Relaxed structures from a DFT study of Si on Y's site in YAl3N4 (Cm)

They can include metastable forms and reference structures, such as a clean host or a free molecule. Learned potentials proposed many of the starting structures, and made any amorphous part.

A periodic cell (Al27N36SiY8, charge +1), relaxed in r2SCAN:
72
Lattice="0 -9.8123 0 9.1326 0 5.0285 -8.6343 -4.9061 5.0669" pbc="T T T"
N 0.117 -8.46 1.108
N 0.115 -1.347 1.106
N 0.153 -4.906 1.294
Al 1.841 -8.248 2.021
Al 1.84 -1.563 2.02
Al 1.848 -4.905 2.068
Al -1.335 -8.238 2.382
Al -1.335 -4.905 2.395
Al -1.335 -1.57 2.381
N -1.207 -9.81 3.418
N -1.183 -6.58 3.352
N 4.707 -4.907 3.416
N -1.183 -3.229 3.35
N 4.786 -8.197 3.48
N 4.784 -1.617 3.477
N 1.284 -8.183 3.873
N 1.29 -4.905 3.936
N 1.284 -1.627 3.873
N -4.642 -9.81 3.963
N -4.657 -6.509 4.001
N -4.657 -3.299 4.001
Al 0.402 -9.812 4.437
Al 0.414 -6.547 4.421
Al 6.327 -4.906 4.446
Al 0.414 -3.263 4.42
Al -5.526 -11.45 4.485
Al -5.526 -8.173 4.486
Al 6.39 -8.167 4.511
Al 6.387 -1.644 4.51
Al -5.567 -4.905 4.583
Y -2.701 -9.813 5.036
Si 9.109 -9.808 5.03
Y 3.206 -8.144 5.038
Y -2.672 -6.515 5.039
Y 3.209 -4.906 5.05
Y -2.672 -3.299 5.038
Y 3.208 -1.668 5.037
N 3.336 -9.812 6.348
N -2.575 -11.47 6.374
N -2.573 -8.158 6.375
N -5.856 -11.479 6.518
N 0.096 -9.811 6.478
N 6.009 -8.172 6.498
N -5.856 -8.144 6.519
N 0.116 -6.543 6.509
N 3.3 -6.507 6.451
N -2.489 -4.906 6.466
N 6.004 -4.903 6.492
N 0.115 -3.267 6.51
N 3.298 -3.305 6.452
N 6.009 -1.636 6.496
N -5.744 -4.906 6.57
Al -0.865 -11.445 7.127
Al 5.036 -9.81 7.119
Al -0.864 -8.178 7.128
Al 5.037 -6.523 7.149
Al -0.777 -4.905 7.183
Al 5.035 -3.286 7.15
Al -4.034 -11.472 7.516
Al 1.864 -9.811 7.48
Al -4.034 -8.155 7.515
Al -4.005 -4.906 7.54
Al 1.815 -13.072 7.556
Al 1.817 -6.552 7.555
N 1.989 -11.428 8.485
N 1.989 -8.196 8.486
N 1.743 -4.907 8.793
N -1.403 -11.436 9.004
N -1.403 -8.185 9.006
N -1.104 -4.906 9.196
Y 0.518 -11.495 10.081
Y 0.519 -8.128 10.082

A periodic cell (Al27N36SiY8, charge -1), relaxed in r2SCAN:
72
Lattice="0 -9.8123 0 9.1326 0 5.0285 -8.6343 -4.9061 5.0669" pbc="T T T"
Y -0.001 -6.656 0.02
Si 0.002 -0.269 0.138
N 0.115 -8.564 1.105
N 0.14 -4.887 1.237
N 0.4 -1.452 1.389
Al 1.865 -8.309 2.023
Al 1.828 -4.891 2.031
Al 2.056 -1.591 2.149
Al -1.322 -8.283 2.349
Al -1.318 -4.902 2.373
Al -1.262 -1.583 2.383
N -1.164 -6.598 3.286
N -1.142 -3.245 3.349
N -1.208 -9.836 3.444
N 4.704 -4.886 3.412
N 4.748 -1.655 3.449
N 4.604 -8.044 3.483
N 1.249 -8.203 3.87
N 1.283 -4.917 3.912
N -4.651 -9.813 3.974
N -4.689 -6.528 3.978
N -4.694 -3.283 3.981
N 1.375 -1.642 4.011
Al 6.26 -8.088 4.438
Al 0.396 -6.554 4.396
Al 6.331 -4.874 4.425
Al 0.438 -3.26 4.45
Al -5.559 -11.445 4.478
Al 0.413 -9.844 4.459
Al -5.547 -8.182 4.501
Al 6.503 -1.514 4.452
Al -5.554 -4.91 4.632
Y -2.694 -6.565 4.934
Y -2.703 -3.216 4.942
Y 3.201 -4.915 5.025
Y 9.105 -3.101 5.034
Y -2.712 -9.815 5.054
Y 3.125 -8.16 5.069
Y 3.309 -1.676 5.097
N -2.551 -4.89 6.18
N -2.596 -11.463 6.399
N 3.331 -9.811 6.401
N -2.556 -8.151 6.352
N 3.265 -6.502 6.447
N -5.903 -11.468 6.48
N 0.088 -9.807 6.486
N -5.776 -8.19 6.525
N 5.992 -8.164 6.503
N 0.095 -6.522 6.489
N 5.993 -4.901 6.498
N 0.103 -3.266 6.503
N 3.283 -3.348 6.466
N 6.015 -1.636 6.526
N -5.654 -4.896 6.601
Al -0.881 -11.447 7.144
Al 5.044 -9.804 7.127
Al -0.868 -8.16 7.126
Al 5.003 -6.529 7.135
Al -0.903 -4.865 7.074
Al 5.022 -3.291 7.147
Al -4.111 -11.422 7.488
Al 1.835 -9.818 7.509
Al -4.003 -8.151 7.513
Al 1.792 -6.516 7.587
Al -3.733 -4.849 7.643
Al 1.8 -3.304 7.587
N 1.954 -11.445 8.49
N 1.961 -8.192 8.504
N -1.834 -14.555 8.701
N 1.779 -4.923 8.817
N -1.412 -11.402 9.014
N -1.433 -8.178 8.97

A periodic cell (Al54N72SiY17, charge +1), relaxed in r2SCAN:
144
Lattice="-6.4205 -3.2708 -10.0826 -5.9223 -11.4476 0.0128 -11.8446 6.5415 0.0256" pbc="T T T"
Y -12.321 -11.505 -10.062
Y -18.272 -9.803 -10.044
N -12.212 -13.378 -8.962
N -18.138 1.927 -8.956
N -12.181 -9.843 -8.735
N -18.1 -8.163 -8.698
N -12.188 -6.554 -8.72
N -18.128 -4.898 -8.704
N -12.2 -3.279 -8.729
N -18.106 -1.604 -8.729
N -12.2 -0.006 -8.722
N -15.441 -9.813 -8.6
N -9.52 -8.185 -8.622
N -15.438 -6.537 -8.598
N -21.406 -4.936 -8.593
N -9.516 -4.902 -8.628
N -15.448 -3.268 -8.606
N -9.519 -1.644 -8.631
N -15.485 0.029 -8.612
N -21.305 -8.176 -8.543
Al -10.481 -9.819 -7.982
Al -16.394 -8.171 -7.961
Al -22.334 -6.611 -8.017
Al -10.481 -6.55 -7.985
Al -16.412 -4.905 -7.97
Al -10.499 -3.276 -7.986
Al -16.405 -1.63 -7.974
Al -10.489 0.001 -7.988
Al -16.418 1.707 -8.04
Al -7.738 -4.837 -7.709
Al -7.742 -1.708 -7.709
Al -13.671 -9.821 -7.636
Al -19.562 -8.171 -7.564
Al -13.674 -6.548 -7.611
Al -19.605 -4.908 -7.588
Al -13.682 -3.278 -7.615
Al -19.595 -1.625 -7.631
Al -13.684 0.001 -7.607
N -13.504 -11.511 -6.73
N -7.586 -6.481 -6.747
N -7.626 -3.271 -6.663
N -13.55 -8.197 -6.613
N -19.469 -6.531 -6.573
N -13.553 -4.915 -6.614
N -19.482 -3.249 -6.608
N -13.572 -1.638 -6.62
N -13.531 1.63 -6.613
N -5.131 -1.648 -6.209
N -16.991 1.653 -6.198
N -11.028 -9.821 -6.109
N -16.956 -8.173 -6.083
N -11.029 -6.547 -6.107
N -16.97 -4.898 -6.094
N -11.056 -3.276 -6.119
N -16.96 -1.629 -6.103
N -11.032 -0.012 -6.111
Al -11.921 -11.462 -5.657
Al -11.923 -8.183 -5.593
Al -17.849 -6.535 -5.565
Al -11.937 -4.916 -5.593
Al -17.854 -3.263 -5.59
Al -6.017 -3.266 -5.644
Al -11.945 -1.639 -5.6
Al -17.845 0.016 -5.642
Al -11.921 1.627 -5.585
Y -9.067 -6.535 -5.075
Y -9.074 0.001 -5.083
Y -15.069 1.633 -5.051
Y -9.143 -13.058 -5.014
Y -9.105 -9.835 -4.987
Y -15.037 -8.139 -4.974
Y -15.052 -4.909 -4.992
Y -9.125 -3.268 -5.045
Y -15.047 -1.677 -4.973
N -8.966 -8.158 -3.696
N -8.983 -4.911 -3.7
N -8.98 -1.62 -3.706
N -14.907 0.005 -3.686
N -8.97 1.624 -3.703
N -14.883 3.27 -3.697
N -8.896 -11.46 -3.594
N -14.953 -6.498 -3.579
N -6.308 -6.523 -3.607
N -14.966 -3.321 -3.578
N -6.286 -3.258 -3.589
N -12.262 -1.655 -3.554
N -6.278 -0.006 -3.59
N -12.222 1.625 -3.555
N -12.236 -8.173 -3.535
N -18.125 -6.541 -3.505
N -12.251 -4.91 -3.544
N -18.141 -3.266 -3.517
Al -7.273 -4.895 -2.955
Al -7.273 -1.634 -2.96
Al -7.268 1.633 -2.95
Al -7.263 -8.157 -2.944
Al -13.216 -6.526 -2.891
Al -19.029 -4.911 -2.863
Al -13.226 -3.294 -2.896
Al -13.202 -0.003 -2.935
Al -13.183 3.257 -2.935
Al -10.437 -8.172 -2.565
Al -10.463 -4.913 -2.578
Al -4.502 -3.257 -2.583
Al -10.465 -1.64 -2.587
Al -16.388 0.021 -2.573
Al -4.512 -0.001 -2.576
Al -10.454 1.612 -2.583
Al -16.431 -6.557 -2.477
Al -16.445 -3.258 -2.481
N -10.249 -9.831 -1.573
N -10.342 -6.544 -1.574
N -4.406 -4.89 -1.607
N -10.341 -3.272 -1.592
N -16.28 -1.6 -1.564
N -4.328 -1.612 -1.577
N -10.325 -0.014 -1.594
N -10.339 3.233 -1.576
N -16.519 -4.905 -1.25
N -7.812 -8.158 -1.072
N -7.832 -4.902 -1.084
N -7.815 -1.638 -1.087
N -13.757 -0.008 -1.062
N -7.816 1.635 -1.076
N -13.733 3.258 -1.061
N -13.809 -6.514 -1.024
N -13.814 -3.296 -1.026
N -1.595 0.002 -0.905
Al -8.723 -6.532 -0.557
Al -8.721 -3.268 -0.566
Al -8.711 -0.006 -0.566
Al -8.725 3.259 -0.552
Al -8.654 -9.802 -0.518
Al -14.657 -1.627 -0.539
Al -2.73 -1.644 -0.525
Al -14.638 1.632 -0.548
Al -14.703 -4.904 -0.437
Y -5.904 -4.922 0.009
Y -11.848 -3.264 0.025
Y -5.882 -1.649 0.004
Y -11.819 0.012 0.02
Si -0.023 0 0
Y -5.875 1.632 0.001
Y -11.815 3.326 0.022

A periodic cell (Al27N36SiY8, charge +1), relaxed in HSE06:
72
Lattice="0 -9.8123 0 9.1326 0 5.0285 -8.6343 -4.9061 5.0669" pbc="T T T"
N 0.114 -8.461 1.099
N 0.113 -1.349 1.099
N 0.148 -4.906 1.295
Al 1.84 -8.245 2.019
Al 1.84 -1.563 2.019
Al 1.846 -4.904 2.068
Al -1.335 -8.242 2.38
Al -1.338 -4.907 2.399
Al -1.335 -1.571 2.379
N -1.209 -9.813 3.42
N -1.189 -6.583 3.357
N 4.706 -4.907 3.422
N -1.188 -3.23 3.356
N 4.782 -8.198 3.483
N 4.781 -1.617 3.481
N 1.29 -8.184 3.874
N 1.293 -4.904 3.937
N 1.291 -1.624 3.875
N -4.636 -9.809 3.963
N -4.652 -6.509 4.004
N -4.652 -3.297 4.003
Al 0.401 -9.811 4.438
Al 0.413 -6.547 4.415
Al 6.329 -4.904 4.449
Al 0.414 -3.26 4.414
Al -5.524 -11.448 4.486
Al -5.525 -8.172 4.486
Al 6.388 -8.164 4.513
Al 6.387 -1.645 4.512
Al -5.569 -4.904 4.583
Y -2.701 -9.814 5.039
Si 9.101 -9.811 5.025
Y 3.21 -8.146 5.037
Y -2.669 -6.518 5.039
Y -2.669 -3.296 5.038
Y 3.212 -1.665 5.037
Y -8.612 -11.494 5.056
Y -8.613 -8.13 5.057
Y 3.21 -4.906 5.052
N 3.333 -9.812 6.344
N -2.574 -11.469 6.371
N -2.574 -8.158 6.371
N 3.299 -6.511 6.445
N 3.298 -3.3 6.445
N -5.857 -11.477 6.518
N 0.095 -9.811 6.481
N 6.008 -8.172 6.5
N -5.857 -8.143 6.518
N 0.117 -6.545 6.509
N -2.492 -4.906 6.456
N 6 -4.904 6.495
N 0.117 -3.265 6.51
N 6.008 -1.636 6.498
N -5.748 -4.904 6.57
Al -0.865 -11.445 7.129
Al 5.035 -9.81 7.117
Al -0.864 -8.178 7.129
Al 5.035 -6.523 7.151
Al -0.777 -4.905 7.175
Al 5.034 -3.286 7.151
Al -4.029 -11.472 7.518
Al 1.866 -9.814 7.482
Al -4.029 -8.156 7.518
Al -4.003 -4.907 7.538
Al 1.818 -13.072 7.554
Al 1.819 -6.555 7.554
N 1.99 -11.43 8.487
N 1.989 -8.197 8.487
N 1.741 -4.908 8.798
N -1.4 -11.435 9.008
N -1.4 -8.184 9.009
N -1.108 -4.904 9.188

A periodic cell (Al27N36SiY8, net moment 1 μB), relaxed in HSE06:
72
Lattice="0 -9.8123 0 9.1326 0 5.0285 -8.6343 -4.9061 5.0669" pbc="T T T"
Y 0.003 -6.572 0.028
Y 0.002 -3.243 0.026
N 0.127 -8.472 1.084
N 0.126 -1.344 1.085
N 0.108 -4.907 1.352
Al 1.845 -8.253 2.019
Al 1.845 -1.563 2.019
Al 1.824 -4.907 2.085
Al -1.326 -8.273 2.365
Al -1.325 -1.545 2.365
Al -1.4 -4.909 2.52
N -1.133 -6.681 3.327
N -1.136 -3.138 3.327
N -1.195 -9.815 3.416
N 4.694 -4.91 3.402
N 4.777 -8.195 3.49
N 4.777 -1.625 3.488
N 1.322 -8.201 3.879
N 1.322 -1.615 3.88
N -4.675 -13.093 4
N -4.632 -9.813 3.977
N -4.675 -6.532 4.003
N 1.299 -4.907 3.956
Al 0.413 -9.814 4.435
Al 0.421 -6.567 4.411
Al 6.315 -4.907 4.438
Al 0.42 -3.248 4.412
Al -5.534 -11.444 4.495
Al -5.533 -8.182 4.496
Al 6.388 -8.168 4.509
Al 6.387 -1.646 4.508
Al -5.558 -4.907 4.575
Y -2.681 -9.816 5.048
Y -2.649 -6.472 4.966
Y -2.652 -3.344 4.966
Y 3.223 -8.155 5.052
Y 3.224 -4.908 5.059
Y 3.223 -1.659 5.051
N -2.571 -11.487 6.363
N 3.326 -9.814 6.371
N -2.573 -8.144 6.36
N 5.963 -4.905 6.447
N -5.873 -11.478 6.52
N 0.09 -9.814 6.475
N 6.001 -8.18 6.493
N -5.872 -8.149 6.521
N 0.123 -6.55 6.515
N 3.289 -6.516 6.452
N -2.503 -4.909 6.489
N 0.125 -3.265 6.517
N 3.287 -3.299 6.451
N 6.002 -1.633 6.492
N -5.745 -4.907 6.564
Al -0.877 -11.459 7.126
Al 5.033 -9.813 7.13
Al -0.877 -8.17 7.125
Al 5.029 -6.512 7.156
Al -0.791 -4.907 7.161
Al 5.028 -3.3 7.154
Al -4.019 -11.479 7.502
Al 1.845 -9.815 7.495
Al -4.02 -8.152 7.501
Al -3.998 -4.909 7.539
Al 1.81 -13.067 7.566
Al 1.811 -6.563 7.565
N 1.967 -11.425 8.51
N 1.967 -8.206 8.51
N 1.746 -4.91 8.79
N -1.401 -11.44 9.011
N -1.402 -8.186 9.01
N -1.103 -4.907 9.189
Si 0.477 -4.907 10.076

A periodic cell (Al27N36SiY8, charge -1), relaxed in HSE06:
72
Lattice="0 -9.8123 0 9.1326 0 5.0285 -8.6343 -4.9061 5.0669" pbc="T T T"
Y -0.002 -6.649 0.02
Si 0.002 -0.263 0.141
N 0.107 -8.556 1.1
N 0.135 -4.886 1.236
N 0.403 -1.449 1.382
Al 1.862 -8.306 2.021
Al 1.827 -4.89 2.029
Al 2.058 -1.59 2.147
Al -1.326 -8.289 2.352
Al -1.318 -4.904 2.377
Al -1.26 -1.583 2.382
N -1.167 -6.602 3.292
N -1.206 -9.84 3.448
N 4.699 -4.888 3.415
N -1.141 -3.244 3.353
N 4.745 -1.653 3.449
N 4.6 -8.045 3.485
N 1.256 -8.205 3.873
N 1.288 -4.918 3.913
N -4.649 -9.812 3.976
N -4.684 -6.528 3.98
N -4.689 -3.283 3.979
N 1.383 -1.641 4.012
Al 6.258 -8.085 4.434
Al 0.398 -6.556 4.393
Al 6.329 -4.873 4.423
Al 0.443 -3.26 4.449
Al 6.507 -1.512 4.449
Al -5.559 -11.446 4.476
Al 0.416 -9.845 4.462
Al -5.548 -8.18 4.501
Al -5.558 -4.908 4.63
Y -2.692 -6.561 4.937
Y -2.701 -3.218 4.943
Y 3.203 -4.917 5.028
Y 9.103 -3.108 5.033
Y -2.711 -9.814 5.052
Y 3.128 -8.161 5.071
Y 3.315 -1.675 5.098
N -2.551 -4.887 6.18
N -2.558 -8.15 6.345
N -2.599 -11.463 6.392
N 3.332 -9.812 6.397
N 3.261 -6.506 6.444
N -5.905 -11.466 6.476
N 0.089 -9.807 6.488
N -5.776 -8.189 6.526
N 5.988 -8.165 6.505
N 0.094 -6.523 6.488
N 5.992 -4.903 6.501
N 0.105 -3.264 6.504
N 3.282 -3.345 6.46
N 6.015 -1.636 6.53
N -5.664 -4.893 6.595
Al -0.883 -11.446 7.142
Al 5.045 -9.807 7.13
Al -0.868 -8.16 7.123
Al 5.001 -6.53 7.136
Al -0.901 -4.862 7.074
Al 5.022 -3.293 7.145
Al -4.109 -11.424 7.487
Al 1.838 -9.821 7.51
Al -3.998 -8.151 7.515
Al 1.79 -6.521 7.591
Al -3.731 -4.85 7.643
Al 1.804 -3.306 7.587
N 1.95 -11.448 8.493
N 1.958 -8.197 8.509
N -1.843 -14.552 8.695
N 1.776 -4.928 8.825
N -1.409 -11.4 9.013
N -1.428 -8.18 8.968

A periodic cell (Al27N36SiY8, charge +1), relaxed in DD-RSH-CAM:
72
Lattice="0 -9.8123 0 9.1326 0 5.0285 -8.6343 -4.9061 5.0669" pbc="T T T"
N 0.113 -8.462 1.097
N 0.112 -1.348 1.097
N 0.145 -4.906 1.292
Al 1.839 -8.247 2.018
Al 1.839 -1.561 2.018
Al 1.841 -4.904 2.066
Al -1.334 -8.244 2.38
Al -1.335 -4.907 2.4
Al -1.333 -1.569 2.379
N -1.208 -9.813 3.42
N -1.187 -6.584 3.358
N 4.709 -4.907 3.426
N -1.186 -3.229 3.356
N 4.786 -8.199 3.484
N 4.785 -1.616 3.482
N 1.29 -8.185 3.873
N 1.292 -4.903 3.935
N 1.292 -1.623 3.874
N -4.636 -9.809 3.963
N -4.653 -6.509 4.005
N -4.653 -3.297 4.004
Al 0.4 -9.811 4.433
Al 0.413 -6.548 4.409
Al 6.329 -4.904 4.448
Al 0.414 -3.259 4.408
Al -5.526 -11.447 4.483
Al -5.526 -8.172 4.484
Al 6.388 -8.162 4.514
Al 6.387 -1.646 4.512
Al -5.57 -4.904 4.584
Y -2.702 -9.813 5.038
Si 9.101 -9.811 5.026
Y 3.211 -8.147 5.037
Y -2.67 -6.518 5.039
Y -2.669 -3.296 5.039
Y 3.213 -1.664 5.036
Y -8.612 -11.495 5.054
Y -8.612 -8.128 5.055
Y 3.208 -4.906 5.052
N 3.332 -9.812 6.343
N -2.575 -11.468 6.37
N -2.575 -8.159 6.37
N 3.297 -6.512 6.443
N 3.296 -3.3 6.443
N -5.859 -11.477 6.519
N 0.094 -9.811 6.483
N 6.007 -8.172 6.503
N -5.859 -8.143 6.52
N 0.116 -6.545 6.514
N -2.492 -4.906 6.455
N 5.998 -4.904 6.5
N 0.116 -3.265 6.514
N 6.007 -1.636 6.501
N -5.748 -4.904 6.573
Al -0.868 -11.445 7.129
Al 5.031 -9.81 7.117
Al -0.868 -8.178 7.129
Al 5.03 -6.522 7.152
Al -0.778 -4.905 7.174
Al 5.029 -3.286 7.152
Al -4.023 -11.471 7.52
Al 1.87 -9.814 7.482
Al -4.023 -8.157 7.52
Al -3.998 -4.907 7.539
Al 1.82 -13.069 7.554
Al 1.821 -6.559 7.554
N 1.992 -11.429 8.488
N 1.992 -8.198 8.488
N 1.743 -4.908 8.802
N -1.4 -11.435 9.009
N -1.4 -8.185 9.009
N -1.104 -4.904 9.19

A periodic cell (Al27N36SiY8, net moment 1 μB), relaxed in DD-RSH-CAM:
72
Lattice="0 -9.8123 0 9.1326 0 5.0285 -8.6343 -4.9061 5.0669" pbc="T T T"
Y 0.007 -6.574 0.022
Y 0.006 -3.24 0.02
N 0.124 -8.471 1.083
N 0.123 -1.345 1.084
N 0.109 -4.907 1.343
Al 1.842 -8.252 2.017
Al 1.842 -1.563 2.017
Al 1.821 -4.907 2.081
Al -1.324 -8.272 2.367
Al -1.324 -1.546 2.367
Al -1.39 -4.909 2.512
N -1.136 -6.678 3.33
N -1.137 -3.143 3.33
N -1.196 -9.816 3.417
N 4.698 -4.91 3.404
N 4.78 -8.195 3.492
N 4.781 -1.624 3.491
N 1.321 -8.2 3.878
N 1.32 -1.615 3.878
N -4.673 -13.095 4.002
N -4.631 -9.812 3.976
N -4.673 -6.53 4.004
N 1.299 -4.907 3.951
Al 0.411 -9.814 4.43
Al 0.421 -6.566 4.404
Al 6.314 -4.907 4.439
Al 0.421 -3.249 4.404
Al -5.534 -11.445 4.491
Al -5.533 -8.181 4.492
Al 6.388 -8.167 4.51
Al 6.388 -1.647 4.51
Al -5.561 -4.908 4.577
Y -2.682 -9.816 5.048
Y -2.651 -6.467 4.969
Y -2.653 -3.349 4.97
Y 3.222 -1.664 5.05
Y 3.222 -8.151 5.051
Y 3.222 -4.908 5.056
N -2.571 -11.489 6.361
N 3.326 -9.814 6.366
N -2.573 -8.142 6.359
N -5.874 -11.479 6.52
N 0.089 -9.814 6.479
N 6 -8.18 6.496
N -5.873 -8.148 6.521
N 0.121 -6.55 6.523
N 3.288 -6.515 6.451
N -2.505 -4.909 6.489
N 5.962 -4.905 6.453
N 0.122 -3.265 6.525
N 3.287 -3.301 6.45
N 6 -1.632 6.495
N -5.747 -4.907 6.569
Al -0.88 -11.458 7.127
Al 5.028 -9.812 7.129
Al -0.881 -8.17 7.126
Al 5.024 -6.511 7.157
Al -0.794 -4.907 7.164
Al 5.023 -3.302 7.155
Al -4.011 -11.478 7.506
Al 1.851 -9.815 7.493
Al -4.013 -8.153 7.505
Al -3.995 -4.909 7.544
Al 1.812 -13.065 7.564
Al 1.812 -6.564 7.564
N 1.971 -11.425 8.507
N 1.971 -8.206 8.506
N 1.748 -4.91 8.796
N -1.401 -11.44 9.013
N -1.402 -8.187 9.012
N -1.101 -4.906 9.192
Si 0.476 -4.908 10.078

A periodic cell (Al27N36SiY8, charge -1), relaxed in DD-RSH-CAM:
72
Lattice="0 -9.8123 0 9.1326 0 5.0285 -8.6343 -4.9061 5.0669" pbc="T T T"
Y -0.002 -6.649 0.017
Si 0.018 -0.255 0.147
N 0.112 -8.552 1.103
N 0.133 -4.887 1.236
N 0.399 -1.449 1.377
Al 1.866 -8.303 2.023
Al 1.823 -4.891 2.028
Al 2.05 -1.589 2.143
Al -1.324 -8.289 2.352
Al -1.314 -4.906 2.379
Al -1.259 -1.582 2.386
N -1.166 -6.602 3.295
N -1.202 -9.839 3.447
N 4.701 -4.888 3.417
N -1.139 -3.245 3.354
N 4.743 -1.656 3.448
N 4.605 -8.045 3.482
N 1.26 -8.205 3.874
N 1.288 -4.918 3.912
N -4.648 -9.81 3.975
N -4.682 -6.528 3.982
N -4.687 -3.281 3.98
N 1.379 -1.641 4.008
Al 6.257 -8.09 4.428
Al 0.399 -6.556 4.388
Al 6.328 -4.875 4.419
Al 0.441 -3.26 4.445
Al 6.498 -1.516 4.442
Al -5.558 -11.444 4.474
Al 0.416 -9.842 4.459
Al -5.547 -8.18 4.499
Al -5.555 -4.907 4.63
Y -2.691 -6.561 4.941
Y -2.7 -3.219 4.944
Y -2.71 -9.814 5.049
Y 3.203 -4.916 5.029
Y 9.102 -3.109 5.029
Y 3.134 -8.158 5.069
Y 3.311 -1.674 5.095
N -2.551 -4.887 6.182
N -2.561 -8.153 6.346
N -2.598 -11.461 6.388
N 3.331 -9.811 6.394
N 3.26 -6.506 6.445
N -5.902 -11.463 6.477
N 0.089 -9.807 6.491
N -5.78 -8.188 6.528
N 5.987 -8.166 6.508
N 0.092 -6.523 6.493
N 5.989 -4.902 6.507
N 0.104 -3.265 6.509
N 3.281 -3.342 6.458
N 6.012 -1.635 6.534
N -5.672 -4.894 6.595
Al -0.886 -11.446 7.14
Al 5.04 -9.806 7.129
Al -0.873 -8.161 7.122
Al 4.997 -6.53 7.138
Al -0.906 -4.862 7.077
Al 5.018 -3.293 7.146
Al -4.101 -11.424 7.489
Al 1.844 -9.82 7.51
Al -3.998 -8.154 7.515
Al 1.792 -6.523 7.593
Al -3.728 -4.854 7.644
Al 1.809 -3.301 7.587
N 1.954 -11.446 8.495
N 1.961 -8.197 8.511
N -1.853 -14.558 8.693
N 1.784 -4.928 8.828
N -1.411 -11.403 9.012
N -1.429 -8.183 8.968
